Relaxed surfaces of Ti2O3 (Ia-3)

Miller indices refer to the conventional cell with roughly a = 9.7 Å. A slab's termination, or an adsorbate's site, needn't be the most stable one. Unless it was free, the lattice is the bulk crystal's, which may come from another functional.

A (111) slab with H2O added as an adsorbate (2 H, 73 O and 48 Ti atoms, net moment 48 μB), relaxed in r2SCAN+U with the first 40 atoms held:
123
Lattice="13.5772 0 0 6.7886 11.7582 0 0 0 22.1989" pbc="T T F"
O 13.644 1.756 6.173
O 8.324 10.842 6.203
O 18.817 10.887 6.197
O 6.623 2.036 6.516
O 10.319 2.14 6.545
O 8.49 4.727 6.52
O 5.234 5.003 6.525
O 3.499 1.71 6.609
O 11.724 4.671 6.608
O 6.558 7.888 6.565
O 11.779 10.976 6.634
O 17.212 7.836 6.656
Ti 13.578 0.017 6.858
Ti 8.471 2.651 6.92
Ti 4.856 3.094 6.926
Ti 7.036 6.033 6.923
Ti 6.608 0.136 7.096
Ti 10.452 0.233 7.121
Ti 1.761 2.577 7.122
Ti 10.127 5.664 7.103
Ti 3.595 5.956 7.104
Ti 8.151 8.954 7.136
Ti 12.168 2.855 7.202
Ti 18.616 9.154 7.208
Ti 9.913 11.562 7.225
Ti 13.292 5.839 7.342
Ti 15.447 8.599 7.359
Ti 11.984 9.075 7.351
O 15.134 6.547 7.473
O 11.669 7.127 7.466
O 13.922 9.826 7.469
O 8.562 0.653 7.665
O 3.07 4.013 7.661
O 8.73 7.094 7.671
O 13.938 3.788 7.838
O 9.909 9.538 7.826
O 16.869 10.175 7.828
O 1.458 0.873 8.108
O 12.102 0.862 8.078
O 6.803 10.066 8.102
O 5.249 2.981 8.874
O 8.382 3.048 8.876
O 6.749 5.73 8.876
O 6.462 0.09 9.104
O 10.263 5.54 9.099
O 3.638 6.113 9.102
O 18.507 8.561 9.248
O 10.491 11.736 9.231
O 11.752 3.214 9.272
O 13.292 5.932 9.38
O 15.383 8.557 9.38
O 12.056 9.04 9.376
Ti 15.256 6.561 9.649
Ti 11.633 7.02 9.628
Ti 13.842 9.923 9.646
Ti 8.245 1.074 9.664
Ti 3.604 4.075 9.662
Ti 8.525 6.595 9.666
Ti 6.793 3.919 9.839
Ti 13.585 3.921 9.848
Ti 10.161 9.802 9.847
Ti 16.979 9.807 9.846
Ti 1.947 0.814 10.034
Ti 5.056 1.232 10.023
Ti 11.908 1.274 10.041
Ti 9.986 3.746 10.027
Ti 5.335 6.768 10.018
Ti 6.54 9.671 10.044
O 13.858 1.914 10.303
O 8.288 10.573 10.323
O 18.595 11.055 10.312
O 9.881 7.853 10.409
O 15.414 4.626 10.462
O 15.437 11.033 10.463
O 9.94 1.709 10.58
O 3.319 2.3 10.574
O 7.118 7.747 10.584
O 6.82 2.108 10.808
O 5.208 4.796 10.803
O 8.342 4.85 10.81
O 12.086 6.998 11.6
O 15.046 7.003 11.57
O 13.546 9.532 11.578
O 17.074 9.427 11.836
O 10.445 10.029 11.847
O 13.218 4.022 11.853
O 4.831 0.736 12.029
O 10.515 3.803 12.034
O 5.016 7.188 12.031
O 1.924 0.709 12.162
O 12.029 1.336 12.228
Ti 13.868 1.991 12.324
O 6.477 9.745 12.267
Ti 18.531 11.023 12.346
Ti 8.375 10.518 12.411
Ti 14.967 5.042 12.481
Ti 16.679 7.609 12.531
Ti 10.408 8.017 12.471
Ti 15.309 10.434 12.476
Ti 9.971 1.851 12.589
Ti 3.408 2.183 12.581
Ti 11.823 5.247 12.554
Ti 6.956 7.662 12.579
Ti 12.216 10.648 12.56
Ti 6.525 1.821 12.755
Ti 8.74 4.721 12.762
Ti 5.098 5.174 12.753
Ti 13.545 7.844 12.808
O 1.817 3.128 13.083
O 16.803 5.676 13.079
O 10.101 6.072 13.139
O 8.614 8.497 13.116
O 13.834 11.714 13.084
O 16.762 11.752 13.065
O 8.332 2.815 13.161
O 5.072 3.118 13.157
O 6.949 5.772 13.16
O 13.535 6.055 13.489
O 15.14 8.697 13.476
O 12.077 8.774 13.512
O 8.955 10.746 14.564
H 8.934 9.81 14.825
H 8.398 11.235 15.179

A (111) slab with H2O added as an adsorbate (2 H, 73 O and 48 Ti atoms, net moment 48 μB), relaxed in r2SCAN+U with the first 40 atoms held:
123
Lattice="13.5772 0 0 6.7886 11.7582 0 0 0 22.1989" pbc="T T F"
O 13.644 1.756 6.173
O 8.324 10.842 6.203
O 18.817 10.887 6.197
O 6.623 2.036 6.516
O 10.319 2.14 6.545
O 8.49 4.727 6.52
O 5.234 5.003 6.525
O 3.499 1.71 6.609
O 11.724 4.671 6.608
O 6.558 7.888 6.565
O 11.779 10.976 6.634
O 17.212 7.836 6.656
Ti 13.578 0.017 6.858
Ti 8.471 2.651 6.92
Ti 4.856 3.094 6.926
Ti 7.036 6.033 6.923
Ti 6.608 0.136 7.096
Ti 10.452 0.233 7.121
Ti 1.761 2.577 7.122
Ti 10.127 5.664 7.103
Ti 3.595 5.956 7.104
Ti 8.151 8.954 7.136
Ti 12.168 2.855 7.202
Ti 18.616 9.154 7.208
Ti 9.913 11.562 7.225
Ti 13.292 5.839 7.342
Ti 15.447 8.599 7.359
Ti 11.984 9.075 7.351
O 15.134 6.547 7.473
O 11.669 7.127 7.466
O 13.922 9.826 7.469
O 8.562 0.653 7.665
O 3.07 4.013 7.661
O 8.73 7.094 7.671
O 13.938 3.788 7.838
O 9.909 9.538 7.826
O 16.869 10.175 7.828
O 1.458 0.873 8.108
O 12.102 0.862 8.078
O 6.803 10.066 8.102
O 5.249 2.981 8.874
O 8.382 3.048 8.877
O 6.749 5.73 8.876
O 6.462 0.09 9.104
O 10.263 5.54 9.099
O 3.638 6.113 9.102
O 18.508 8.561 9.248
O 10.491 11.736 9.232
O 11.751 3.214 9.272
O 13.293 5.932 9.379
O 15.384 8.558 9.379
O 12.053 9.041 9.376
Ti 15.255 6.561 9.649
Ti 11.633 7.02 9.629
Ti 13.842 9.923 9.646
Ti 8.245 1.075 9.664
Ti 3.604 4.074 9.662
Ti 8.525 6.595 9.665
Ti 6.793 3.918 9.839
Ti 13.584 3.922 9.847
Ti 10.159 9.802 9.849
Ti 16.979 9.807 9.845
Ti 1.947 0.815 10.034
Ti 5.056 1.232 10.024
Ti 11.908 1.274 10.041
Ti 9.986 3.746 10.027
Ti 5.335 6.767 10.017
Ti 6.54 9.669 10.044
O 13.859 1.915 10.303
O 8.287 10.574 10.33
O 18.596 11.055 10.311
O 9.881 7.853 10.411
O 15.413 4.627 10.461
O 15.437 11.033 10.462
O 9.94 1.709 10.58
O 3.319 2.3 10.574
O 7.118 7.747 10.584
O 6.82 2.108 10.808
O 5.208 4.795 10.803
O 8.342 4.85 10.81
O 12.087 6.997 11.598
O 15.045 7.003 11.569
O 13.548 9.531 11.576
O 17.073 9.425 11.834
O 10.443 10.027 11.85
O 13.218 4.024 11.851
O 4.83 0.735 12.029
O 10.515 3.803 12.035
O 5.015 7.188 12.03
O 1.923 0.71 12.166
O 12.029 1.338 12.229
Ti 13.868 1.993 12.323
O 6.476 9.742 12.268
Ti 18.532 11.024 12.346
Ti 8.367 10.527 12.413
Ti 14.967 5.043 12.479
Ti 16.679 7.608 12.532
Ti 10.41 8.014 12.471
Ti 15.309 10.434 12.475
Ti 9.971 1.851 12.589
Ti 3.408 2.182 12.582
Ti 11.822 5.246 12.554
Ti 6.955 7.659 12.579
Ti 12.216 10.644 12.558
Ti 6.524 1.819 12.755
Ti 8.738 4.719 12.762
Ti 5.097 5.173 12.752
Ti 13.547 7.843 12.808
O 1.816 3.13 13.079
O 16.804 5.677 13.08
O 10.1 6.072 13.137
O 8.614 8.48 13.13
O 13.835 11.713 13.082
O 16.763 11.752 13.064
O 8.331 2.814 13.161
O 5.072 3.117 13.157
O 6.947 5.77 13.159
O 13.535 6.056 13.489
O 15.14 8.697 13.477
O 12.078 8.775 13.509
O 8.93 10.663 14.581
H 8.909 9.695 14.69
H 8.372 11.049 15.262

A (111) slab with H2O added as an adsorbate (2 H, 73 O and 48 Ti atoms, net moment 48 μB), relaxed in r2SCAN+U with the first 40 atoms held:
123
Lattice="13.5772 0 0 6.7886 11.7582 0 0 0 22.1989" pbc="T T F"
O 13.644 1.756 6.173
O 8.324 10.842 6.203
O 18.817 10.887 6.197
O 6.623 2.036 6.516
O 10.319 2.14 6.545
O 8.49 4.727 6.52
O 5.234 5.003 6.525
O 3.499 1.71 6.609
O 11.724 4.671 6.608
O 6.558 7.888 6.565
O 11.779 10.976 6.634
O 17.212 7.836 6.656
Ti 13.578 0.017 6.858
Ti 8.471 2.651 6.92
Ti 4.856 3.094 6.926
Ti 7.036 6.033 6.923
Ti 6.608 0.136 7.096
Ti 10.452 0.233 7.121
Ti 1.761 2.577 7.122
Ti 10.127 5.664 7.103
Ti 3.595 5.956 7.104
Ti 8.151 8.954 7.136
Ti 12.168 2.855 7.202
Ti 18.616 9.154 7.208
Ti 9.913 11.562 7.225
Ti 13.292 5.839 7.342
Ti 15.447 8.599 7.359
Ti 11.984 9.075 7.351
O 15.134 6.547 7.473
O 11.669 7.127 7.466
O 13.922 9.826 7.469
O 8.562 0.653 7.665
O 3.07 4.013 7.661
O 8.73 7.094 7.671
O 13.938 3.788 7.838
O 9.909 9.538 7.826
O 16.869 10.175 7.828
O 1.458 0.873 8.108
O 12.102 0.862 8.078
O 6.803 10.066 8.102
O 5.25 2.97 8.874
O 8.385 3.046 8.878
O 6.752 5.725 8.874
O 6.458 0.095 9.107
O 10.263 5.538 9.099
O 3.638 6.102 9.105
O 18.498 8.558 9.237
O 10.492 11.745 9.232
O 11.754 3.213 9.273
O 13.291 5.937 9.38
O 15.381 8.555 9.378
O 12.068 9.033 9.375
Ti 15.257 6.56 9.648
Ti 11.631 7.017 9.631
Ti 13.845 9.927 9.644
Ti 8.246 1.074 9.666
Ti 3.605 4.05 9.668
Ti 8.527 6.594 9.668
Ti 6.794 3.916 9.838
Ti 13.584 3.927 9.847
Ti 10.181 9.797 9.837
Ti 16.975 9.805 9.84
Ti 1.948 0.808 10.036
Ti 5.052 1.238 10.038
Ti 11.909 1.275 10.041
Ti 9.987 3.747 10.031
Ti 5.33 6.757 10.014
Ti 6.522 9.663 10.029
O 13.865 1.916 10.303
O 8.305 10.551 10.306
O 18.583 11.055 10.304
O 9.885 7.85 10.41
O 15.406 4.632 10.461
O 15.44 11.036 10.456
O 9.946 1.714 10.587
O 3.308 2.304 10.592
O 7.115 7.741 10.58
O 6.823 2.107 10.809
O 5.209 4.783 10.805
O 8.344 4.848 10.812
O 12.089 7.008 11.606
O 15.053 7.006 11.57
O 13.558 9.533 11.575
O 17.066 9.428 11.833
O 10.484 10.043 11.822
O 13.214 4.03 11.851
O 10.523 3.812 12.039
O 5.011 7.188 12.015
O 4.83 0.753 12.063
O 1.899 0.671 12.2
O 12.045 1.317 12.231
O 6.426 9.732 12.227
Ti 13.874 2.006 12.317
Ti 8.361 10.485 12.339
Ti 18.506 11.007 12.336
Ti 14.968 5.046 12.468
Ti 16.683 7.607 12.537
Ti 10.413 8.045 12.481
Ti 15.308 10.436 12.476
Ti 9.985 1.86 12.594
Ti 3.395 2.089 12.648
Ti 11.823 5.26 12.558
Ti 6.95 7.676 12.576
Ti 12.238 10.65 12.566
Ti 5.101 5.18 12.748
Ti 6.553 1.851 12.763
Ti 8.744 4.736 12.764
Ti 13.554 7.848 12.809
O 9.972 0 13.064
O 1.814 3.13 13.056
O 16.809 5.678 13.094
O 10.094 6.092 13.132
O 8.609 8.56 13.07
O 13.846 11.722 13.074
O 8.352 2.824 13.171
O 5.157 3.152 13.214
O 6.956 5.793 13.153
O 13.543 6.057 13.489
O 15.146 8.699 13.479
O 12.092 8.785 13.513
H 4.347 2.451 14.832
O 3.659 1.755 14.866
H 2.899 2.151 15.307

A (111) slab (72 O and 48 Ti atoms, net moment 48 μB), relaxed in r2SCAN+U with the first 40 atoms held:
120
Lattice="13.5772 0 0 6.7886 11.7582 0 0 0 22.1989" pbc="T T F"
O 13.644 1.756 6.173
O 8.324 10.842 6.203
O 18.817 10.887 6.197
O 6.623 2.036 6.516
O 10.319 2.14 6.545
O 8.49 4.727 6.52
O 5.234 5.003 6.525
O 3.499 1.71 6.609
O 11.724 4.671 6.608
O 6.558 7.888 6.565
O 11.779 10.976 6.634
O 17.212 7.836 6.656
Ti 13.578 0.017 6.858
Ti 8.471 2.651 6.92
Ti 4.856 3.094 6.926
Ti 7.036 6.033 6.923
Ti 6.608 0.136 7.096
Ti 10.452 0.233 7.121
Ti 1.761 2.577 7.122
Ti 10.127 5.664 7.103
Ti 3.595 5.956 7.104
Ti 8.151 8.954 7.136
Ti 12.168 2.855 7.202
Ti 18.616 9.154 7.208
Ti 9.913 11.562 7.225
Ti 13.292 5.839 7.342
Ti 15.447 8.599 7.359
Ti 11.984 9.075 7.351
O 15.134 6.547 7.473
O 11.669 7.127 7.466
O 13.922 9.826 7.469
O 8.562 0.653 7.665
O 3.07 4.013 7.661
O 8.73 7.094 7.671
O 13.938 3.788 7.838
O 9.909 9.538 7.826
O 16.869 10.175 7.828
O 1.458 0.873 8.108
O 12.102 0.862 8.078
O 6.803 10.066 8.102
O 5.245 2.982 8.876
O 8.383 3.048 8.877
O 6.751 5.73 8.875
O 6.462 0.093 9.104
O 10.265 5.538 9.099
O 3.637 6.111 9.102
O 18.499 8.559 9.24
O 10.491 11.742 9.23
O 11.755 3.212 9.276
O 13.293 5.93 9.38
O 15.382 8.556 9.378
O 12.065 9.033 9.374
Ti 15.254 6.559 9.649
Ti 11.632 7.017 9.634
Ti 13.845 9.925 9.643
Ti 8.246 1.077 9.665
Ti 3.6 4.072 9.664
Ti 8.528 6.596 9.669
Ti 6.793 3.92 9.838
Ti 10.179 9.797 9.835
Ti 16.973 9.806 9.84
Ti 13.584 3.921 9.851
Ti 1.945 0.806 10.04
Ti 5.057 1.233 10.026
Ti 11.908 1.276 10.045
Ti 9.986 3.749 10.032
Ti 5.333 6.764 10.019
Ti 6.522 9.664 10.031
O 13.869 1.908 10.313
O 8.303 10.554 10.311
O 18.583 11.057 10.304
O 9.881 7.852 10.409
O 15.413 4.623 10.46
O 15.438 11.035 10.457
O 9.941 1.714 10.585
O 3.313 2.289 10.581
O 7.115 7.743 10.586
O 6.822 2.112 10.807
O 5.206 4.794 10.804
O 8.341 4.85 10.81
O 12.084 7.007 11.603
O 15.045 7.003 11.568
O 13.555 9.532 11.573
O 17.065 9.429 11.833
O 10.477 10.04 11.822
O 13.215 4.03 11.853
O 4.836 0.743 12.034
O 10.516 3.808 12.042
O 5.009 7.19 12.027
O 1.922 0.682 12.22
O 12.037 1.318 12.23
O 6.426 9.736 12.227
Ti 13.879 1.988 12.335
Ti 8.363 10.503 12.342
Ti 18.507 11.011 12.335
Ti 14.963 5.046 12.481
Ti 16.676 7.607 12.533
Ti 10.405 8.044 12.482
Ti 15.306 10.435 12.475
Ti 9.974 1.858 12.594
Ti 3.418 2.184 12.59
Ti 11.818 5.258 12.557
Ti 6.949 7.681 12.581
Ti 12.23 10.653 12.551
Ti 6.531 1.83 12.756
Ti 8.736 4.732 12.764
Ti 5.099 5.182 12.752
Ti 13.546 7.848 12.808
O 1.82 3.13 13.066
O 16.802 5.675 13.078
O 10.086 6.092 13.126
O 8.605 8.568 13.072
O 13.844 11.721 13.076
O 16.757 11.757 13.061
O 8.332 2.822 13.162
O 5.076 3.124 13.156
O 6.948 5.788 13.154
O 13.531 6.058 13.488
O 15.143 8.697 13.475
O 12.086 8.786 13.508
